Relaxed structures: amorphous Zn50Ge25W20Si5 oxide

A learned potential made each cell by melting and quenching, and DFT then relaxed it at 0 K.

A cell of the glass, with its volume free (Ge9O61Si2W7Zn18), relaxed in r2SCAN+rVV10:
97
Lattice="11.1992 0 0 0 11.1992 0 0 0 11.1992" pbc="T T T"
W 8.086 3.861 0.053
O 7.209 10.058 0.144
O 2.726 5.359 0.198
W 5.294 10.294 0.328
O 1.687 8.079 0.365
Ge 8.057 8.582 0.449
O 4.383 3.479 0.543
O 9.788 8.459 0.466
Ge 1.977 11.158 0.618
O 1.781 1.63 1.088
O 7.439 2.564 1.078
O 8.708 5.126 1.144
Zn 5.531 2.107 1.265
O 5.365 6.092 1.314
O 0.08 3.519 1.445
Ge 4.025 4.984 1.372
O 7.345 7.859 1.909
Ge 2.082 8.52 2.05
O 5.193 10.005 2.06
O 1.909 10.261 2.118
Si 0.753 2.24 2.221
Zn 10.379 8.202 2.233
Zn 10.286 4.809 2.412
Zn 5.425 7.906 2.385
O 10.753 1.114 2.527
O 3.495 7.686 2.534
O 4.513 1.636 2.852
O 3.513 4.763 3.015
O 9.61 9.826 3.113
O 10.008 6.49 3.181
O 0.85 8.046 3.156
Zn 8.103 6.722 3.3
O 1.408 2.584 3.618
Zn 3.189 3.003 3.798
W 10.203 0.074 3.949
O 6.925 2.371 3.879
O 9.762 3.617 3.932
Zn 3.443 6.419 4.048
O 7.468 5.078 4.145
Ge 5.41 1.575 4.335
O 5.288 7.057 4.254
W 8.149 3.525 4.649
Zn 0.148 6.947 4.612
O 8.952 1.123 4.742
O 0.464 11.053 4.888
O 7.804 7.904 4.971
O 5.885 0.099 5.175
O 1.899 6.16 5.186
O 4.471 2.69 5.309
Zn 7.676 10.983 5.537
Ge 6.201 7.457 5.647
O 9.205 9.973 5.8
O 3.186 10.846 5.783
O 10.215 7.414 6.015
Si 8.981 8.387 6.11
Zn 1.466 0.49 6.389
O 8.13 3.549 6.422
O 5.739 9.019 6.35
O 6.695 6.168 6.77
O 3.985 6.642 6.821
W 4.562 10.434 6.805
O 2.137 2.225 6.955
W 2.186 6.565 7.008
O 1.534 8.143 6.983
Zn 4.093 2.406 7.197
O 5.059 0.734 7.632
O 10.667 2.899 7.567
O 1.222 5.072 7.594
O 8.174 8.325 7.557
Zn 5.167 5.302 7.769
Ge 1.097 3.285 7.888
O 0.699 10.848 7.922
Zn 9.303 4.085 7.959
O 3.822 9.56 8.151
O 4.257 3.845 8.4
Ge 7.506 6.912 8.363
O 8.841 5.789 8.638
O 5.78 6.772 8.97
O 2.624 6.842 9.119
Zn 4.179 8.026 9.206
O 11.034 8.351 9.174
O 9.373 10.663 9.204
W 11.005 10.141 9.28
O 1.567 3.172 9.604
Zn 9.909 6.974 9.98
Zn 3.409 3.628 10.084
O 9.456 3.369 10.164
O 6.767 4.558 10.306
O 7.842 7.429 10.272
O 0.164 5.813 10.569
Ge 1.723 6.602 10.624
Zn 0.144 3.807 10.724
O 5.061 8.589 10.804
O 0.556 10.829 10.841
Zn 6.14 6.46 10.863
O 3.409 10.612 11.032
O 5.555 0.806 11.063

A cell of the glass, with its volume free (Ge9O61Si2W7Zn18), relaxed in r2SCAN+rVV10:
97
Lattice="10.8673 0 0 0 10.8673 0 0 0 10.8673" pbc="T T T"
Zn 0.506 8.258 0.001
O 8.158 0.995 0.089
O 5.241 7.398 0.122
O 3.508 0.095 0.201
O 1.066 0.689 0.352
O 10.084 9.861 0.639
Zn 8.767 2.747 0.722
O 3.832 5.353 0.723
O 9.699 7.049 0.725
Si 4.445 1.287 0.753
O 1.009 4.963 0.766
Ge 10.222 5.323 0.849
O 7.538 8.983 1.213
Ge 5.575 5.892 1.292
O 3.772 2.586 1.377
Zn 2.438 3.925 1.43
O 10.403 2.223 1.645
W 10.52 0.403 1.725
O 5.621 0.772 1.711
O 1.09 7.941 1.797
O 7.389 6.274 1.889
Ge 8.531 7.722 1.916
O 7.598 3.059 2.243
O 9.578 4.853 2.481
Zn 6.962 10.454 2.495
O 4.867 7.008 2.74
O 9.013 0.159 2.77
Zn 5.657 2.537 2.783
O 5.758 4.665 2.751
Ge 7.74 4.705 2.795
Ge 1.677 9.093 2.849
O 3.362 9.488 2.754
O 0.921 10.743 2.917
O 1.931 3.266 3.252
Zn 0.005 3.504 3.311
O 8.984 7.839 3.548
Ge 4.542 8.514 3.632
O 6.866 1.126 3.991
O 5.842 9.6 3.964
Zn 4.563 5.658 4.095
O 4.281 2.124 4.197
O 9.886 2.194 4.342
Si 2.952 3.033 4.499
O 1.092 8.711 4.52
O 7.885 4.942 4.584
Zn 5.098 0.435 4.912
W 8.476 1.241 4.865
O 0.178 4.717 4.95
O 3.477 4.515 5.041
O 3.667 7.849 5.026
Zn 9.613 8.789 5.009
O 3.351 10.4 5.533
O 8.989 10.535 5.534
O 5.693 6.265 5.68
O 2.184 2.594 5.878
W 2.061 9.312 5.994
W 7.378 5.839 6.105
O 7.852 2.247 6.186
O 7.967 7.506 6.485
W 0.01 4.526 6.668
O 10.375 8.119 6.664
O 0.91 10.479 6.658
O 5.647 0.604 6.815
Zn 1.055 1.488 6.926
Zn 4.356 7.359 6.868
Zn 3.227 4.043 6.979
O 10.518 2.86 7.105
O 9.445 5.536 7.109
Zn 6.236 2.529 7.225
O 2.449 8.049 7.247
O 7.014 4.779 7.452
O 1.56 5.097 7.499
O 5.541 8.619 7.778
O 4.638 3.347 7.91
W 9.312 7.717 8.099
Ge 5.224 10.326 8.057
Zn 1.57 6.833 8.429
O 3.547 10.447 8.549
O 4.353 6.224 8.702
O 1.701 1.555 8.758
O 8.943 9.294 8.793
O 7.333 2.762 8.932
O 7.902 6.789 9.026
O 10.637 7.064 9.139
Zn 6.125 7.438 9.22
O 6.476 10.613 9.333
Zn 7.786 4.789 9.444
O 1.077 9.614 9.453
Zn 5.099 3.93 9.613
W 2.102 0.15 9.772
Ge 6.854 1.397 9.87
O 2.211 7.35 10.15
O 5.227 1.948 10.298
Ge 3.73 6.631 10.336
Zn 8.328 9.894 10.531
O 9.268 4.342 10.597
O 6.269 4.871 10.777

A cell of the glass, with its volume free (Ge9O62SiW8Zn18), relaxed in r2SCAN+rVV10:
98
Lattice="11.0369 0 0 0 11.0369 0 0 0 11.0369" pbc="T T T"
O 5.195 10.894 0.396
O 8.834 3.446 0.634
O 6.096 8.154 0.789
Zn 3.131 10.47 0.997
O 2.871 8.491 1.065
W 7.642 7.346 1.156
O 5.547 2.735 1.398
O 2.264 5.937 1.365
Zn 9.032 10.541 1.509
O 8.959 8.491 1.638
O 9.696 1.679 2.334
Ge 8.864 3.226 2.332
O 3.235 0.539 2.511
W 2.268 7.466 2.529
O 7.321 6.382 2.577
O 7.327 10.755 2.57
O 0.526 7.445 2.898
O 10.464 10.348 2.896
O 3.545 3.193 3.128
W 5.585 2.892 3.205
O 9.302 4.649 3.191
O 7.427 2.631 3.278
O 1.081 1.747 3.485
Zn 10.043 8.512 3.547
O 2.422 9.113 3.533
Ge 10.57 0.885 3.62
O 3.41 6.689 3.642
W 2.857 1.673 3.849
O 5.658 4.512 3.903
O 5.156 9.585 4.141
W 6.956 10.073 4.164
O 5.035 1.564 4.275
O 8.115 8.748 4.264
Zn 7.733 5.388 4.356
O 1.136 4.68 4.671
Ge 3.496 9.638 4.77
Zn 10.349 4.697 4.876
Zn 4.523 5.812 4.915
O 2.877 0.202 5.138
O 10.089 1.292 5.244
O 9.742 6.731 5.165
O 7.462 0.269 5.307
O 6.362 6.415 5.3
O 10.59 9.334 5.559
O 2.616 2.503 5.688
O 8.695 4.05 5.732
Zn 8.301 2.086 5.837
Ge 2.043 4.179 6.043
O 3.429 8.766 6.265
O 3.508 5.087 6.377
W 10.29 7.795 6.525
Zn 10.728 11.025 6.555
O 6.391 8.805 6.773
Ge 6.41 7.009 6.917
O 0.939 7.508 6.991
Zn 2.943 1.009 7.145
O 4.774 10.951 7.051
O 6.927 2.187 7.169
O 1.008 4.354 7.479
Ge 4.724 9.074 7.45
Zn 8.711 4.568 7.582
O 9.07 8.734 7.637
O 1.268 0.004 7.664
O 4.824 7.127 7.692
Ge 6.117 0.84 7.824
O 9.277 0.36 7.877
O 9.837 6.332 7.876
O 7.278 5.952 7.98
Zn 3.892 5.592 8.274
Zn 0.69 6.074 8.372
O 2.419 2.253 8.581
Zn 0.436 2.995 8.776
O 6.966 10.64 8.781
O 9.554 3.591 9.036
O 4.976 1.466 9.072
Zn 8.473 7.016 9.098
W 8.898 10.113 9.101
O 4.418 9.205 9.186
Ge 0.879 0.002 9.401
O 10.705 9.688 9.449
O 4.168 4.216 9.484
O 2.438 6.621 9.524
Si 3.049 3.123 9.787
O 0.06 1.452 9.931
O 7.93 8.661 9.961
Zn 2.829 8.473 10.054
Zn 9.082 2.03 10.234
Zn 6.027 9.387 10.262
O 1.699 3.912 10.397
O 0.027 6.03 10.415
O 2.167 10.351 10.359
O 7.066 1.854 10.509
Zn 9.611 4.815 10.609
O 8.881 0.019 10.712
Ge 1.673 5.624 10.819
W 5.373 1.556 10.877
O 8.189 6.174 10.904
O 3.558 2.156 11.008

A cell of the glass, with its volume free (Ge9O61Si2W7Zn18), relaxed in r2SCAN+rVV10:
97
Lattice="10.7387 0 0 0 10.7387 0 0 0 10.7387" pbc="T T T"
O 7.32 3.4 0.071
Si 2.384 5.612 0.054
O 1.544 2.028 0.226
O 9.596 2.109 0.324
W 0.032 3.404 0.688
O 3.778 6.26 0.665
O 0.071 10.247 0.727
O 5.742 7.931 0.845
O 8.087 9.428 0.765
Ge 1.601 0.37 0.924
Zn 6.109 9.914 0.925
O 4.777 3.083 0.994
O 1.618 4.561 1.036
O 6.835 1.146 1.569
Zn 9.205 6.485 1.59
W 6.37 3.433 1.666
O 9.837 4.547 1.747
O 2.661 8.616 1.712
Ge 9.472 9.788 1.751
O 6.311 5.176 2.002
Zn 4.958 6.613 2.192
O 0.316 2.246 2.443
O 2.328 0.356 2.513
O 4.993 10.287 2.52
O 9.974 8.312 2.61
O 8.053 2.97 2.759
O 2.8 3.148 2.82
O 9.168 0.22 3.021
W 3.549 9.413 3.045
Ge 7.759 1.26 3.104
O 5.651 2.862 3.487
O 8.819 6.21 3.473
O 4.51 7.829 3.588
Zn 9.266 4.294 3.706
W 1.371 2.402 3.876
Ge 4.101 3.415 3.971
Ge 9.086 7.809 4.12
O 7.596 8.702 4.159
O 4.387 5.142 4.349
O 0.492 3.873 4.491
O 7.169 0.984 4.721
O 3.012 9.753 4.717
Zn 5.925 7.834 4.939
O 0.96 1.1 5.018
O 3.092 2.575 5.168
O 8.067 3.791 5.242
O 1.912 6.142 5.223
O 10.098 8.136 5.534
Zn 7.44 10.053 5.593
Ge 3.591 5.848 5.765
O 9.703 5.537 5.896
O 7.147 6.516 5.916
Zn 6.908 2.263 6.148
Zn 2.084 10.587 6.107
W 0.651 5.293 6.329
O 4.47 7.188 6.403
O 6.079 9.083 6.437
W 7.643 4.96 6.558
O 9.105 10.232 6.692
O 6.104 4.127 7.024
O 3.331 4.678 7.014
Si 10.145 8.923 6.972
Zn 2.594 2.874 7.104
O 0.746 3.644 7.101
O 5.8 1.081 7.294
O 0.881 9.525 7.257
O 8.389 2.256 7.486
O 2.692 1.061 7.622
Ge 5.033 8.401 7.701
O 0.766 6.299 7.75
O 3.941 9.811 7.792
Ge 9.002 0.707 8.009
O 8.566 4.972 8.146
Zn 9.959 3.239 8.293
O 9.573 8.201 8.307
W 4.556 0.731 8.486
O 10.564 1.274 8.529
Zn 4.589 4.48 8.554
Zn 1.299 0.101 8.723
O 6.334 8.023 8.931
O 4.219 2.487 9.001
O 3.901 7.636 9.098
O 8.023 0.016 9.254
Zn 10.445 6.659 9.39
O 2.88 4.634 9.603
Zn 8.116 8.647 9.621
O 5.83 5.477 9.659
O 10.55 4.262 9.837
Zn 7.729 5.158 9.937
O 5.329 0.106 9.974
Ge 5.227 7.058 10.155
O 2.401 10.346 10.244
O 1.379 6.858 10.429
Zn 2.557 8.411 10.434
O 8.81 6.681 10.511
Zn 7.87 1.369 10.617
Zn 3.193 3.004 10.683

A cell of the glass, with its volume free (Ge9O61Si2W7Zn18), relaxed in r2SCAN+rVV10:
97
Lattice="11.0329 0 0 0 11.0329 0 0 0 11.0329" pbc="T T T"
Zn 3.311 5.325 0.004
Ge 5.884 7.202 0.024
Si 7.256 1.275 0.194
Si 9.616 4.485 0.394
O 10.88 3.472 0.58
Zn 8.136 9.412 0.578
O 6.533 10.914 0.739
O 4.422 6.63 0.767
O 9.972 8.828 0.843
Ge 4.764 10.936 1.081
O 6.733 8.188 1.183
O 4.556 1.631 1.409
Ge 3.069 2.552 1.386
W 0.568 8.343 1.376
O 7.756 2.015 1.583
O 3.325 4.241 1.701
O 6.245 4.39 1.734
O 9.031 4.627 1.943
O 0.72 6.769 2.195
O 1.402 9.633 2.23
Ge 7.63 3.639 2.407
Zn 4.675 5.434 2.494
O 4.381 10.002 2.511
O 9.047 11.02 2.466
O 2.129 1.729 2.622
Zn 5.752 8.413 2.88
Zn 10.72 5.396 2.962
Zn 2.482 10.829 3.183
Ge 7.977 1.063 3.439
O 0.347 3.71 3.383
O 6.294 0.557 3.554
O 4.979 6.851 3.601
O 7.603 8.675 3.746
O 0.467 0.533 3.863
O 7.965 2.817 3.918
O 10.262 8.79 3.903
Ge 10.091 10.495 3.878
O 9.678 6.228 4.244
W 1.049 2.365 4.26
W 8.66 7.617 4.74
O 3.338 0.219 4.854
O 8.874 0.378 4.892
W 5.12 10.923 4.868
O 2.485 2.935 5.046
O 5.297 9.185 5.099
O 7.29 6.495 5.302
Zn 5.413 7.233 5.431
O 11.013 2.377 5.809
O 3.77 6.498 6.161
O 0.252 10.602 6.248
O 5.728 0.625 6.289
O 9.246 8.087 6.38
Zn 9.766 0.995 6.544
O 0.89 5.874 6.501
O 1.846 8.619 6.457
W 2.271 6.959 6.948
Zn 10.151 6.355 7.046
Zn 1.292 2.987 7.21
O 5.732 4.5 7.185
Zn 7.094 5.882 7.189
O 6.365 7.739 7.358
W 1.581 10.488 7.47
O 2.789 4.211 7.597
O 1.933 1.191 7.654
O 8.968 10.588 7.703
O 8.332 2.037 7.753
O 8.759 5.349 7.942
W 4.429 3.768 8.15
O 3.34 9.937 8.083
O 4.531 2.022 8.183
Zn 9.887 9.106 8.329
Ge 7.918 0.575 8.625
Zn 9.115 3.557 8.609
O 2.58 7.118 8.713
O 10.484 7.378 8.692
Ge 6.551 8.811 8.684
O 6.371 10.619 8.665
O 0.096 3.185 8.789
Zn 4.454 0.286 8.915
O 0.632 10.046 8.89
Zn 8.744 6.636 9.611
O 8.047 8.601 9.623
O 4.621 4.379 9.838
Zn 0.723 6.635 9.846
O 5.226 8.319 9.802
Zn 3.214 8.825 9.785
O 1.684 5.029 10.194
O 6.894 6.033 10.238
O 8.465 0.58 10.346
O 6.368 2.175 10.271
Ge 0.988 3.421 10.281
O 8.508 3.805 10.482
Zn 6.492 4.118 10.688
O 3.868 10.554 10.67
O 2.303 2.369 10.808
O 10.057 5.95 10.936
O 1.604 8.133 10.932

A cell of the glass, with its volume free (Ge9O61Si2W7Zn18), relaxed in r2SCAN+rVV10:
97
Lattice="11.0719 0 0 0 11.0719 0 0 0 11.0719" pbc="T T T"
O 10.467 6.978 0.005
Zn 3.113 1.238 0.137
O 6.045 8.872 0.537
O 5.274 3.154 0.635
O 2.587 10.553 0.944
O 7.589 1.965 0.962
O 2.062 5.114 0.975
O 8.911 9.5 1.045
Si 2.515 6.653 1.229
O 4.123 6.651 1.63
O 3.069 2.054 2.117
O 6.803 5.306 2.12
Ge 4.656 2.904 2.19
Ge 5.985 9.281 2.171
Zn 2.132 3.831 2.449
O 1.674 7.132 2.522
O 9.698 5.041 2.637
O 11.021 9.438 2.591
W 9.229 10.008 2.727
Zn 7.582 1.455 2.8
O 7.217 10.409 2.767
Zn 3.087 10.98 2.859
O 9.417 0.675 3.012
O 4.121 4.42 2.952
O 4.505 9.635 2.97
W 5.07 6.22 3.149
O 6.312 7.664 3.103
O 5.616 1.9 3.307
W 8.067 4.904 3.329
Ge 1.045 8.422 3.529
O 7.902 3.189 3.824
O 1.035 3.975 3.974
Zn 10.964 5.638 4.113
O 2.182 9.581 4.109
O 8.917 8.978 4.21
O 4.046 6.95 4.344
O 6.05 5.176 4.476
O 8.336 6.137 4.666
O 0.177 7.44 4.67
O 3.736 0.392 4.808
O 1.303 1.381 4.917
Zn 4.136 9.163 4.926
Ge 5.039 1.47 4.978
Zn 7.399 7.984 4.96
O 9.887 2.304 5.289
W 0.47 2.85 5.388
O 6.031 9.183 5.59
O 6.547 0.871 5.653
O 4.676 3.014 5.79
Zn 1.77 10.683 5.787
Zn 8.104 2.06 5.94
O 10.67 4.889 5.932
Zn 10.123 8.541 5.885
Ge 5.827 4.31 5.983
O 0.122 9.937 6.428
O 7.439 3.991 6.517
Zn 8.913 5.558 6.548
O 8.532 7.678 6.739
O 3.288 9.276 6.717
Ge 6.391 10.359 6.857
O 1.1 3.059 7.106
O 5.205 5.511 7.086
O 8.146 10.564 7.079
Zn 0.809 5.09 7.422
O 2.37 6.244 7.449
O 4.974 0.038 7.656
O 2.235 0.302 7.789
O 8.606 1.988 7.775
Si 3.509 10.375 7.871
O 10.832 7.381 8.244
W 3.894 5.94 8.31
Ge 8.146 8.433 8.33
O 6.485 9.039 8.301
Zn 0.308 10.015 8.27
Ge 8.871 0.408 8.531
Zn 7.935 3.582 8.517
O 9.147 5 8.466
Zn 1.106 1.723 8.633
O 10.577 0.681 8.865
O 9.247 9.623 9.076
O 4.507 7.275 9.25
O 6.394 3.071 9.443
O 3.574 4.614 9.405
O 0.505 5.033 9.396
W 10.164 6.296 9.446
O 8.371 7.169 9.512
O 3.537 9.764 9.451
O 7.52 0.569 9.743
Zn 5.375 8.951 9.909
O 0.733 9.552 10.078
O 1.885 2.263 10.272
Zn 1.903 4.115 10.379
W 6.432 1.766 10.68
Ge 2.31 9.406 10.743
Zn 10.089 8.93 10.773
O 4.987 0.708 10.903
O 2.432 7.678 11.07
